Relaxed structures from a DFT study of these cases:
- methoxo(methyl)bis(methylcyclopentadienyl)hafnium adsorbed on a full inhibitor layer of butylphosphonic acid (bound by BuPO3H2 → PC4H10O3* + ½ H2; 5.7 per nm²) on bare Ru(0001)
- the reaction [C4H10O3P]H* + Hf(MeCp)2Me(OMe) → [C4H10O3P]Hf(MeCp)2(OMe)* + CH4 (Hf(MeCp)2Me(OMe) = methoxo(methyl)bis(methylcyclopentadienyl)hafnium) at a full inhibitor layer of butylphosphonic acid (bound by BuPO3H2 → PC4H10O3* + ½ H2; 5.7 per nm²) on bare Ru(0001)
- the reaction Hf(MeCp)2Me(OMe) → Hf(MeCp)2(OMe)* + Me* (Hf(MeCp)2Me(OMe) = methoxo(methyl)bis(methylcyclopentadienyl)hafnium) at a full inhibitor layer of butylphosphonic acid (bound by BuPO3H2 → PC4H10O3* + ½ H2; 5.7 per nm²) on bare Ru(0001)
- the reaction Hf(MeCp)2Me(OMe) → C14H19HfO* + H* (by C-H scission; Hf(MeCp)2Me(OMe) = methoxo(methyl)bis(methylcyclopentadienyl)hafnium) at a full inhibitor layer of butylphosphonic acid (bound by BuPO3H2 → PC4H10O3* + ½ H2; 5.7 per nm²) on bare Ru(0001)
- methoxo(methyl)bis(methylcyclopentadienyl)hafnium adsorbed on a full inhibitor layer of butylphosphonic acid (bound by BuPO3H2 → PC4H10O3* + ½ H2; 5.7 per nm²), less one molecule per cell, on bare Ru(0001)
- the reaction Hf(MeCp)2Me(OMe) → C14H19HfO* + H* (by C-H scission; Hf(MeCp)2Me(OMe) = methoxo(methyl)bis(methylcyclopentadienyl)hafnium) at a full inhibitor layer of butylphosphonic acid (bound by BuPO3H2 → PC4H10O3* + ½ H2; 5.7 per nm²), less one molecule per cell, on bare Ru(0001)
- the reaction [C4H10O3P]H* + Hf(MeCp)2Me(OMe) → [C4H10O3P]Hf(MeCp)2(OMe)* + CH4 (Hf(MeCp)2Me(OMe) = methoxo(methyl)bis(methylcyclopentadienyl)hafnium) at a full inhibitor layer of butylphosphonic acid (bound by BuPO3H2 → PC4H10O3* + ½ H2; 5.7 per nm²), less one molecule per cell, on bare Ru(0001)
- the reaction Hf(MeCp)2Me(OMe) → Hf(MeCp)2(OMe)* + Me* (Hf(MeCp)2Me(OMe) = methoxo(methyl)bis(methylcyclopentadienyl)hafnium) at a full inhibitor layer of butylphosphonic acid (bound by BuPO3H2 → PC4H10O3* + ½ H2; 5.7 per nm²), less one molecule per cell, on bare Ru(0001)

They can include metastable forms and reference structures, such as a clean host or a free molecule. Learned potentials proposed many of the starting structures, and made any amorphous part.

A slab (C32H80O24P8Ru100), relaxed in r2SCAN+rVV10 with the first 50 atoms held:
244
Lattice="13.485 0 0 -6.7425 11.6784 0 0 0 30" pbc="T T F"
Ru 0 1.557 6
Ru 2.697 1.557 6
Ru 5.394 1.557 6
Ru 8.091 1.557 6
Ru 10.788 1.557 6
Ru -1.349 3.893 6
Ru 1.348 3.893 6
Ru 4.045 3.893 6
Ru 6.742 3.893 6
Ru 9.439 3.893 6
Ru -2.697 6.229 6
Ru 0 6.229 6
Ru 2.697 6.229 6
Ru 5.394 6.229 6
Ru 8.091 6.229 6
Ru -4.046 8.564 6
Ru -1.349 8.564 6
Ru 1.348 8.564 6
Ru 4.045 8.564 6
Ru 6.742 8.564 6
Ru -5.394 10.9 6
Ru -2.697 10.9 6
Ru 0 10.9 6
Ru 2.697 10.9 6
Ru 5.394 10.9 6
Ru 1.348 0.779 8.126
Ru 4.045 0.779 8.126
Ru 6.742 0.779 8.126
Ru 9.439 0.779 8.126
Ru 12.136 0.779 8.126
Ru 0 3.114 8.126
Ru 2.697 3.114 8.126
Ru 5.394 3.114 8.126
Ru 8.091 3.114 8.126
Ru 10.788 3.114 8.126
Ru -1.349 5.45 8.126
Ru 1.348 5.45 8.126
Ru 4.045 5.45 8.126
Ru 6.742 5.45 8.126
Ru 9.439 5.45 8.126
Ru -2.697 7.786 8.126
Ru 0 7.786 8.126
Ru 2.697 7.786 8.126
Ru 5.394 7.786 8.126
Ru 8.091 7.786 8.126
Ru -4.046 10.121 8.126
Ru -1.349 10.121 8.126
Ru 1.348 10.121 8.126
Ru 4.045 10.121 8.126
Ru 6.742 10.121 8.126
Ru 0.003 1.559 10.249
Ru 5.4 1.559 10.245
Ru 10.784 1.557 10.233
Ru 0.004 6.228 10.243
Ru 2.695 1.564 10.257
Ru 8.091 1.567 10.262
Ru -1.353 3.892 10.251
Ru 1.346 3.9 10.261
Ru 4.039 3.897 10.263
Ru 6.756 3.894 10.273
Ru 9.428 3.895 10.271
Ru -2.703 6.222 10.256
Ru 2.693 6.232 10.267
Ru 5.401 6.227 10.261
Ru 8.091 6.228 10.256
Ru -4.051 8.559 10.261
Ru -1.348 8.565 10.257
Ru 1.351 8.563 10.261
Ru 4.047 8.561 10.258
Ru 6.743 8.565 10.267
Ru -5.396 10.896 10.27
Ru -2.691 10.892 10.256
Ru 0.007 10.897 10.262
Ru 2.703 10.89 10.255
Ru 5.397 10.893 10.26
Ru 1.351 0.786 12.298
Ru 4.052 0.785 12.256
Ru 6.735 0.773 12.284
Ru 9.442 0.765 12.269
Ru 12.121 0.801 12.261
Ru -0.029 3.115 12.283
Ru 2.676 3.119 12.307
Ru 5.382 3.112 12.272
Ru 10.778 3.147 12.274
Ru -1.385 5.43 12.269
Ru 6.762 5.439 12.322
Ru 9.468 5.429 12.282
Ru 1.332 5.463 12.31
Ru 4.048 5.468 12.303
Ru -2.696 7.762 12.286
Ru -0.01 7.769 12.282
Ru 2.71 7.802 12.314
Ru 5.399 7.78 12.264
Ru 8.086 7.776 12.314
Ru -4.039 10.121 12.287
Ru -1.316 10.126 12.307
Ru 1.368 10.108 12.282
Ru 4.058 10.097 12.313
Ru 6.745 10.122 12.331
Ru 8.109 3.109 12.358
O 9.338 0.628 14.326
O 4.033 0.804 14.318
O 12.026 0.805 14.298
O -0.016 3.177 14.339
O 1.265 5.363 14.436
O -0.188 7.66 14.364
O 8.223 7.856 14.414
O 4.237 10.086 14.441
O -3.912 10.183 14.44
O 6.794 0.719 14.536
O 2.534 3.163 14.486
O 5.146 3.208 14.467
O 6.651 5.21 14.479
O 2.96 7.725 14.55
O -2.618 8.017 14.5
O -1.131 10.067 14.539
O 8.08 2.849 14.576
H 4.197 2.914 14.598
O 4.12 5.516 14.558
H -3.307 8.745 14.598
O 6.677 10.417 14.617
O 1.543 0.584 14.696
H 3.401 6.823 14.696
H -5.911 11.458 14.71
H -0.147 11.447 14.761
P 1.229 3.884 14.881
P 5.286 11.091 14.905
P -3.773 11.617 14.948
P 8.203 1.396 14.965
P 5.324 4.713 15.012
P -1.185 8.612 14.977
H 5.715 8.477 15.119
H 1.133 6.513 15.617
O 1.524 9.594 15.553
H 7.701 5.576 15.687
P 7.608 7.655 15.745
O 6.024 7.76 15.71
P 2.237 8.334 15.839
H 12.092 1.821 16.327
O 7.946 6.259 16.375
O 1.383 7.117 16.38
H 4.473 0.248 16.67
C 8.439 1.051 16.708
C 0.923 3.89 16.659
H -0.012 4.462 16.724
H -5.635 9.778 16.699
C 5.088 11.396 16.686
C -3.313 11.595 16.696
H 1.667 11.631 16.729
H 6.384 3.815 16.805
C 5.426 4.344 16.773
C -1.334 8.352 16.763
H 4.24 9.126 16.815
H 9.483 1.329 16.882
H 0.65 2.869 16.923
H 4.668 3.567 16.93
H -0.962 7.332 16.906
H -2.412 8.294 16.94
H -4.216 8.77 16.946
H 4.014 11.317 16.879
C 8.18 8.781 17.003
H -3.3 10.561 17.043
H -0.023 1.04 17.051
C 12.371 1.092 17.09
C 3.46 8.447 17.14
H 2.453 1.762 17.218
H 2.468 5.298 17.213
H 3.918 7.46 17.227
H 5.574 10.598 17.259
H 6.499 1.514 17.561
C 1.933 4.455 17.65
H 0.351 9.391 17.625
C 2.638 0.782 17.663
H 5.878 6.278 17.66
H -1.152 10.272 17.742
H 1.655 0.336 17.837
C 7.562 1.634 17.805
C -0.715 9.27 17.809
H 7.746 2.708 17.896
H 2.683 3.697 17.904
C 5.361 5.356 17.916
H 4.321 5.613 18.118
H 10.884 1.923 18.409
C 7.72 8.436 18.417
H 2.519 9.917 18.411
C 11.93 1.601 18.462
H 6.625 8.416 18.455
C 2.89 8.888 18.485
H 0.527 5.716 18.641
H -0.982 2.509 18.681
H 8.059 7.428 18.676
H 4.252 1.576 18.822
H 2.029 8.266 18.754
C 1.221 4.916 18.919
C 3.374 0.94 18.989
H 7.041 4.535 18.952
H 0.905 11.558 19.02
C 7.871 0.944 19.132
C 5.989 4.75 19.169
C -0.962 8.686 19.199
H -5.567 10.441 19.151
H 8.949 1.007 19.32
H 0.602 4.097 19.303
H -0.444 7.722 19.267
H -2.03 8.456 19.304
H 4.793 9.428 19.318
H -2.976 11.643 19.301
H 5.517 3.781 19.372
C -5.24 9.437 19.439
H -4.144 9.454 19.394
H 4.637 11.461 19.501
H 13.089 0.185 19.637
C 12.082 0.61 19.605
H 4.323 7.78 19.637
C 3.936 8.802 19.59
H 2.736 6.266 19.666
H 2.042 2.455 19.786
C 2.16 5.405 20.009
C 2.51 1.52 20.098
H 6.036 1.447 20.177
H 6.361 6.605 20.229
C 7.116 1.502 20.329
H 2.87 4.626 20.299
C -0.523 9.586 20.344
H 0.546 9.801 20.292
H -1.054 10.541 20.321
H 1.709 0.828 20.368
C 5.905 5.63 20.407
H 7.371 2.548 20.507
H 11.893 1.082 20.572
H 4.871 5.798 20.712
H 1.614 5.709 20.906
H 6.699 9.147 20.929
C 7.79 9.14 20.86
H 3.03 10.246 20.931
H 3.093 1.721 20.999
C 3.399 9.216 20.951
H 7.349 0.94 21.236
H 8.137 8.158 21.188
H 6.426 5.17 21.25
H 2.567 8.574 21.252
H -0.719 9.121 21.313
H -5.312 9.882 21.563
H 4.166 9.153 21.725

A slab (C46H100HfO25P8Ru100), relaxed in r2SCAN+rVV10 with the first 50 atoms held:
280
Lattice="13.485 0 0 -6.7425 11.6784 0 0 0 32.5" pbc="T T F"
Ru 0 1.557 6
Ru 2.697 1.557 6
Ru 5.394 1.557 6
Ru 8.091 1.557 6
Ru 10.788 1.557 6
Ru -1.349 3.893 6
Ru 1.348 3.893 6
Ru 4.045 3.893 6
Ru 6.742 3.893 6
Ru 9.439 3.893 6
Ru -2.697 6.229 6
Ru 0 6.229 6
Ru 2.697 6.229 6
Ru 5.394 6.229 6
Ru 8.091 6.229 6
Ru -4.046 8.564 6
Ru -1.349 8.564 6
Ru 1.348 8.564 6
Ru 4.045 8.564 6
Ru 6.742 8.564 6
Ru -5.394 10.9 6
Ru -2.697 10.9 6
Ru 0 10.9 6
Ru 2.697 10.9 6
Ru 5.394 10.9 6
Ru 1.348 0.779 8.126
Ru 4.045 0.779 8.126
Ru 6.742 0.779 8.126
Ru 9.439 0.779 8.126
Ru 12.136 0.779 8.126
Ru 0 3.114 8.126
Ru 2.697 3.114 8.126
Ru 5.394 3.114 8.126
Ru 8.091 3.114 8.126
Ru 10.788 3.114 8.126
Ru -1.349 5.45 8.126
Ru 1.348 5.45 8.126
Ru 4.045 5.45 8.126
Ru 6.742 5.45 8.126
Ru 9.439 5.45 8.126
Ru -2.697 7.786 8.126
Ru 0 7.786 8.126
Ru 2.697 7.786 8.126
Ru 5.394 7.786 8.126
Ru 8.091 7.786 8.126
Ru -4.046 10.121 8.126
Ru -1.349 10.121 8.126
Ru 1.348 10.121 8.126
Ru 4.045 10.121 8.126
Ru 6.742 10.121 8.126
Ru 10.782 1.548 10.234
Ru 0.007 1.562 10.25
Ru -2.704 6.212 10.237
Ru 0.003 6.231 10.235
Ru 2.695 6.233 10.246
Ru -4.064 8.571 10.249
Ru -1.344 8.569 10.249
Ru 2.704 1.559 10.253
Ru 5.404 1.558 10.252
Ru 8.094 1.561 10.263
Ru -1.35 3.886 10.257
Ru 1.345 3.895 10.25
Ru 4.047 3.895 10.254
Ru 6.752 3.896 10.272
Ru 9.425 3.889 10.266
Ru 5.405 6.232 10.253
Ru 8.082 6.237 10.256
Ru 1.343 8.563 10.277
Ru 4.048 8.572 10.257
Ru 6.741 8.572 10.269
Ru -5.392 10.899 10.269
Ru -2.686 10.892 10.264
Ru 0.012 10.886 10.279
Ru 2.696 10.886 10.279
Ru 5.398 10.898 10.264
Ru -2.732 7.753 12.224
Ru 1.373 0.798 12.294
Ru 4.073 0.789 12.269
Ru 6.747 0.756 12.279
Ru 9.437 0.772 12.292
Ru 12.128 0.82 12.257
Ru -0.013 3.119 12.3
Ru 2.687 3.12 12.283
Ru 5.384 3.117 12.286
Ru 8.092 3.115 12.341
Ru 10.773 3.127 12.28
Ru -1.373 5.434 12.268
Ru 6.755 5.448 12.32
Ru 9.45 5.428 12.276
Ru 1.341 5.465 12.273
Ru 4.046 5.473 12.272
Ru -0.038 7.741 12.295
Ru 2.724 7.789 12.283
Ru 5.403 7.788 12.261
Ru 8.066 7.799 12.324
Ru -4.031 10.126 12.298
Ru -1.33 10.091 12.322
Ru 4.081 10.117 12.322
Ru 6.757 10.144 12.329
Ru 1.36 10.069 12.362
H 10.764 4.666 13.405
O 12.039 0.901 14.296
O 1.326 5.423 14.335
O 9.302 0.728 14.375
O 4.158 0.804 14.386
O 0.044 3.229 14.392
O 2.582 3.202 14.42
O 4.064 5.582 14.442
O -0.475 7.436 14.421
O -2.862 7.721 14.353
O -3.9 10.225 14.419
O 6.813 0.728 14.484
O 8.056 2.97 14.53
O 5.079 3.273 14.544
O 6.595 5.258 14.489
O 3.043 7.824 14.488
O 8.16 8 14.528
O -1.333 9.845 14.487
O 4.349 10.153 14.491
O 1.645 0.682 14.641
H 4.069 3.069 14.603
H -3.79 8.048 14.587
O 1.44 9.71 14.586
O 6.767 10.535 14.579
H 5.898 0.988 14.75
H 3.36 6.891 14.729
H -5.823 11.571 14.669
P 1.3 3.973 14.842
P -1.53 8.419 14.923
P 5.391 11.198 14.913
P -3.716 11.633 14.946
P 8.157 1.524 14.95
P 5.243 4.804 14.996
H 5.431 8.708 15.006
P 2.113 8.696 15.447
H 0.638 7.197 15.509
O 5.789 7.912 15.478
H 7.459 5.745 15.689
P 7.337 7.826 15.772
O 1.239 7.626 16.193
H -0.345 1.696 16.365
O 7.604 6.426 16.415
H 3.218 10.411 16.516
C 1.304 4.12 16.628
H -0.255 5.627 16.64
C 8.248 1.268 16.719
C -1.952 8.277 16.667
H -2.945 8.74 16.655
C -3.408 11.517 16.714
C 5.31 11.552 16.684
H 8.136 0.182 16.825
H 11.046 0.277 16.829
C 5.106 4.719 16.79
H -2.127 7.21 16.842
C 2.99 9.402 16.839
H -2.394 11.106 16.776
H 2.187 4.719 16.872
H 3.94 8.869 16.942
H 7.572 9.918 16.858
H 9.271 1.516 17.017
H 4.462 3.848 16.961
C -0.43 0.933 17.144
H 6.27 2.055 17.123
H 1.455 3.136 17.07
H -4.079 10.755 17.109
H -0.772 4.059 17.205
H 6.09 4.449 17.178
C 0.062 4.766 17.234
H 3.54 6.162 17.21
C 7.728 8.882 17.156
H 0.56 0.475 17.25
H 2.255 1.579 17.32
H 3.986 1.819 17.297
H -4.689 8.734 17.337
H 5.376 10.639 17.276
H 5.158 6.786 17.425
H -0.767 9.875 17.511
C 3.203 1.099 17.558
C 7.253 1.999 17.606
C 4.542 5.904 17.573
H 7.595 3.03 17.747
C -1.154 8.892 17.805
H -0.284 8.272 18.022
H 1.291 9.945 18.064
C 2.252 9.437 18.175
H 11.618 1.958 18.37
C 6.969 8.533 18.443
H 5.934 8.886 18.369
C -0.84 1.583 18.465
H 2.024 8.423 18.511
H -0.219 2.468 18.634
H 1.054 6.047 18.626
H 6.938 7.449 18.576
C 0.354 5.204 18.667
H 6.604 0.353 18.808
H 9.51 5.808 18.776
H -2.823 9.758 18.846
H 7.785 5.154 18.868
H 3.221 11.209 18.914
C 7.109 1.316 18.961
H -1.426 6.394 18.959
C -2.037 9.023 19.044
C 3.238 0.785 19.053
C 4.496 5.553 19.056
H 0.886 4.398 19.189
H 3.906 4.639 19.185
H -2.561 8.076 19.211
C 3.078 10.168 19.226
H -4.15 11.598 19.239
H 4.246 0.472 19.342
H 4.079 9.724 19.26
H 8.104 1.084 19.355
H 5.513 5.309 19.384
C 8.647 5.558 19.38
H 5.425 2.549 19.526
H -1.577 4.744 19.537
C -0.886 5.585 19.453
H -5.659 10.203 19.489
H 5.45 11.427 19.549
C 12.747 0.678 19.683
H 1.733 2.196 19.705
H 2.87 6.823 19.716
C 7.647 9.139 19.666
H 3.369 2.835 19.766
H 4.459 7.589 19.798
H -4.859 8.664 19.782
H 0.301 0.417 19.892
C 2.77 1.938 19.927
C 3.924 6.648 19.94
C 6.352 2.171 19.962
H 9.164 3.055 20.032
H -0.807 10.393 20.194
H 6.956 3.028 20.261
H 10.884 3.173 20.343
C -1.277 9.412 20.301
H -0.636 5.918 20.463
H -0.484 8.692 20.517
H 12.344 1.175 20.567
C 2.465 10.132 20.617
H 1.488 10.621 20.629
C 9.931 2.878 20.79
C 8.651 5.723 20.756
H 6.097 1.619 20.87
C 6.845 8.952 20.944
H 5.87 9.445 20.879
H 2.834 1.687 20.987
H 9.986 1.797 20.98
H 3.999 6.384 20.997
H 2.327 9.102 20.958
H 6.679 7.891 21.144
H -2.811 6.598 21.192
H -1.942 9.455 21.167
H 3.102 10.644 21.341
H 6.652 4.943 21.43
C 9.713 6.276 21.569
C 7.59 5.414 21.685
H 7.372 9.369 21.804
H -1.04 3.015 22.264
H 11.411 0.578 22.578
Hf 9.402 3.943 22.698
C 9.24 6.455 22.882
H 7.441 0.792 22.954
C 7.934 5.909 22.963
O 7.916 2.779 23.122
C -1.672 3.234 23.112
H -1.389 5.423 23.387
H 9.91 0.466 23.497
C 10.941 0.822 23.531
C 7.336 1.636 23.65
C -1.856 4.503 23.702
H -3.701 6.909 23.696
H 6.266 1.792 23.832
C 11.018 2.288 23.807
H 7.314 5.873 23.847
H 11.457 0.253 24.31
H 7.801 1.344 24.602
C 10.338 2.989 24.828
C 10.703 4.355 24.767
H 10.357 5.134 25.428
H 9.633 2.557 25.525

A slab (C46H100HfO25P8Ru100), relaxed in r2SCAN+rVV10 with the first 50 atoms held:
280
Lattice="13.485 0 0 -6.7425 11.6784 0 0 0 32.5" pbc="T T F"
Ru 0 1.557 6
Ru 2.697 1.557 6
Ru 5.394 1.557 6
Ru 8.091 1.557 6
Ru 10.788 1.557 6
Ru -1.349 3.893 6
Ru 1.348 3.893 6
Ru 4.045 3.893 6
Ru 6.742 3.893 6
Ru 9.439 3.893 6
Ru -2.697 6.229 6
Ru 0 6.229 6
Ru 2.697 6.229 6
Ru 5.394 6.229 6
Ru 8.091 6.229 6
Ru -4.046 8.564 6
Ru -1.349 8.564 6
Ru 1.348 8.564 6
Ru 4.045 8.564 6
Ru 6.742 8.564 6
Ru -5.394 10.9 6
Ru -2.697 10.9 6
Ru 0 10.9 6
Ru 2.697 10.9 6
Ru 5.394 10.9 6
Ru 1.348 0.779 8.126
Ru 4.045 0.779 8.126
Ru 6.742 0.779 8.126
Ru 9.439 0.779 8.126
Ru 12.136 0.779 8.126
Ru 0 3.114 8.126
Ru 2.697 3.114 8.126
Ru 5.394 3.114 8.126
Ru 8.091 3.114 8.126
Ru 10.788 3.114 8.126
Ru -1.349 5.45 8.126
Ru 1.348 5.45 8.126
Ru 4.045 5.45 8.126
Ru 6.742 5.45 8.126
Ru 9.439 5.45 8.126
Ru -2.697 7.786 8.126
Ru 0 7.786 8.126
Ru 2.697 7.786 8.126
Ru 5.394 7.786 8.126
Ru 8.091 7.786 8.126
Ru -4.046 10.121 8.126
Ru -1.349 10.121 8.126
Ru 1.348 10.121 8.126
Ru 4.045 10.121 8.126
Ru 6.742 10.121 8.126
Ru 10.783 1.547 10.24
Ru 0.002 1.555 10.246
Ru -1.35 3.891 10.248
Ru 0.01 6.232 10.241
Ru 8.085 6.235 10.248
Ru 2.701 1.562 10.26
Ru 5.4 1.557 10.255
Ru 8.093 1.557 10.261
Ru 1.35 3.897 10.259
Ru 4.038 3.894 10.266
Ru 6.746 3.892 10.26
Ru 9.433 3.894 10.258
Ru -2.7 6.225 10.253
Ru 2.692 6.235 10.265
Ru 5.398 6.229 10.254
Ru -4.05 8.559 10.256
Ru -1.345 8.569 10.256
Ru 1.352 8.564 10.263
Ru 4.045 8.562 10.263
Ru 6.743 8.564 10.266
Ru -5.396 10.894 10.266
Ru -2.689 10.896 10.26
Ru 0.008 10.899 10.265
Ru 2.704 10.892 10.263
Ru 5.394 10.893 10.264
Ru 1.355 0.782 12.29
Ru 4.059 0.784 12.275
Ru 6.742 0.776 12.298
Ru 9.44 0.764 12.298
Ru 12.124 0.8 12.271
Ru -0.022 3.104 12.271
Ru 2.678 3.117 12.314
Ru 5.38 3.111 12.286
Ru 8.099 3.109 12.301
Ru 10.782 3.132 12.274
Ru -1.369 5.439 12.271
Ru 6.757 5.437 12.299
Ru 9.459 5.441 12.28
Ru 1.331 5.457 12.305
Ru 4.046 5.468 12.291
Ru -2.69 7.772 12.276
Ru -0.007 7.77 12.286
Ru 2.705 7.803 12.325
Ru 5.401 7.777 12.263
Ru 8.089 7.781 12.314
Ru -4.036 10.117 12.281
Ru -1.312 10.129 12.308
Ru 1.366 10.112 12.285
Ru 4.052 10.098 12.323
Ru 6.743 10.119 12.326
H 10.769 4.689 13.41
O 12.036 0.8 14.317
O -0.016 3.123 14.316
O 9.347 0.708 14.416
O 4.041 0.787 14.362
O 8.093 2.958 14.4
O 6.662 5.21 14.425
O 1.224 5.338 14.408
O -0.174 7.659 14.373
O 8.241 7.892 14.42
O -3.922 10.174 14.419
O 2.523 3.165 14.506
O 4.123 5.539 14.482
O -2.601 7.996 14.468
O -1.114 10.067 14.511
O 4.218 10.092 14.453
O 1.525 0.589 14.579
O 6.822 0.82 14.613
O 5.121 3.235 14.561
O 2.937 7.722 14.604
H -3.319 8.68 14.598
O 6.674 10.393 14.574
H -5.924 11.472 14.634
H 4.147 2.989 14.66
H 3.392 6.821 14.706
H -0.048 11.545 14.843
P 1.198 3.863 14.878
P 5.294 11.074 14.902
P -3.805 11.609 14.924
P 8.226 1.559 14.957
P 5.33 4.766 14.987
P -1.177 8.618 14.966
H 5.677 8.436 15.074
H 7.782 5.56 15.626
H 1.116 6.435 15.624
O 5.996 7.682 15.612
P 7.583 7.638 15.723
O 1.488 9.513 15.705
P 2.209 8.247 15.93
H -0.834 5.213 16.163
O 7.985 6.244 16.32
O 1.381 6.991 16.418
H -0.569 1.545 16.453
C 0.861 3.947 16.648
H 7.772 9.742 16.603
C 8.396 1.774 16.731
H -1.273 3.605 16.652
C -1.405 8.411 16.745
C 5.17 11.337 16.682
C -3.582 11.531 16.699
C 5.417 4.779 16.777
H 4.117 11.598 16.848
H 4.447 1.559 16.862
H 9.457 2.025 16.862
C -0.581 4.422 16.88
H -1.133 7.371 16.944
H -2.494 8.456 16.86
H -2.806 10.775 16.854
H 7.836 2.678 16.979
C 7.974 8.766 17.047
H 4.147 9.091 16.965
H 1.017 2.965 17.102
H 6.122 3.989 17.06
H 1.554 4.644 17.114
H 5.879 5.722 17.065
H -4.496 11.142 17.145
C 12.836 0.76 17.209
H 2.756 1.888 17.205
H 3.411 5.411 17.19
H 5.356 10.404 17.214
H 1.69 11.358 17.24
H 0.36 0.352 17.341
H 3.622 3.68 17.256
H 3.952 7.38 17.293
C 3.423 8.336 17.252
H -4.442 8.714 17.262
C 3.558 1.161 17.361
H -0.833 10.372 17.45
C 4.099 4.625 17.514
H 6.91 0.478 17.56
C 7.997 0.608 17.623
C -0.766 9.33 17.775
H -2.709 5.908 17.884
H 0.297 9.116 17.856
H 6.073 8.49 17.999
H 11.425 1.906 18.348
C -0.809 4.935 18.296
C 7.116 8.578 18.307
H -0.229 5.855 18.445
C 12.355 1.354 18.531
H 10.626 4.261 18.471
C -2.281 5.185 18.585
C 2.801 8.671 18.611
H 2.384 9.684 18.571
H 7.422 6.466 18.659
H 1.962 7.997 18.819
C 3.823 0.99 18.855
H -0.405 2.101 18.87
H 7.184 9.503 18.893
H 4.664 0.303 18.985
H -0.413 4.219 19.025
C 4.304 4.718 19.02
C 8.387 0.837 19.081
H 9.469 0.997 19.143
H -3.857 7.588 19.127
C -1.448 9.151 19.129
H -2.484 9.507 19.06
H 4.823 5.656 19.248
C 7.468 7.404 19.218
H 4.144 1.95 19.269
H 7.934 2.964 19.279
H 4.984 3.922 19.345
H -4.421 11.159 19.332
H 4.648 11.264 19.338
H -1.514 8.079 19.351
H 1.762 1.144 19.524
H 2.332 5.473 19.503
H 4.698 9.149 19.515
C 12.128 0.333 19.635
C 2.625 0.482 19.647
H 6.575 1.891 19.629
H 2.461 3.717 19.579
H -2.43 5.55 19.602
H 1.439 11.603 19.648
C 7.658 2.007 19.731
C 2.994 4.65 19.788
C 3.797 8.583 19.763
H 4.114 7.541 19.882
C 8.832 7.543 19.87
H 6.311 11.485 19.888
H 6.698 7.344 19.994
H -0.645 10.928 20.092
C -0.738 9.855 20.274
H 0.269 9.453 20.412
H 11.756 0.81 20.543
H 9.053 6.692 20.516
H -4.601 8.453 20.476
H 10.395 3.292 20.619
H 2.854 0.427 20.713
H 7.886 2.076 20.796
H 3.152 4.71 20.866
H 0.593 5.604 21.048
H -0.462 7.019 21.042
H 2.955 10.156 20.993
C 3.223 9.099 21.074
H 0.431 3.192 21.166
H -1.28 9.726 21.214
H 2.322 8.546 21.349
C 10.326 3.474 21.698
C 0.155 6.381 21.682
H 9.312 3.832 21.925
H 3.94 9 21.891
H -0.305 1.835 22.018
H 1.447 2.041 22.031
H -2.862 7.774 21.973
C 0.494 2.574 22.066
O -2.218 4.409 22.096
H 0.98 6.992 22.062
H 10.473 2.514 22.214
H 8.309 6.315 22.639
C -2.604 7.478 22.979
H 2.014 4.886 23.078
C 0.384 3.393 23.309
Hf -1.113 5.436 23.291
H -0.709 8.581 23.341
C 8.828 6.092 23.559
C 1.198 4.495 23.665
C -1.47 7.907 23.701
C -3.406 6.627 23.824
C -0.564 3.223 24.346
H 8.333 5.459 24.283
H -1.346 2.476 24.362
C 0.766 4.994 24.916
C -2.615 6.429 25.02
C -1.488 7.281 24.968
C -0.333 4.208 25.335
H 1.202 5.821 25.453
H -0.754 7.411 25.747
H -2.933 5.849 25.874
H -0.89 4.33 26.251
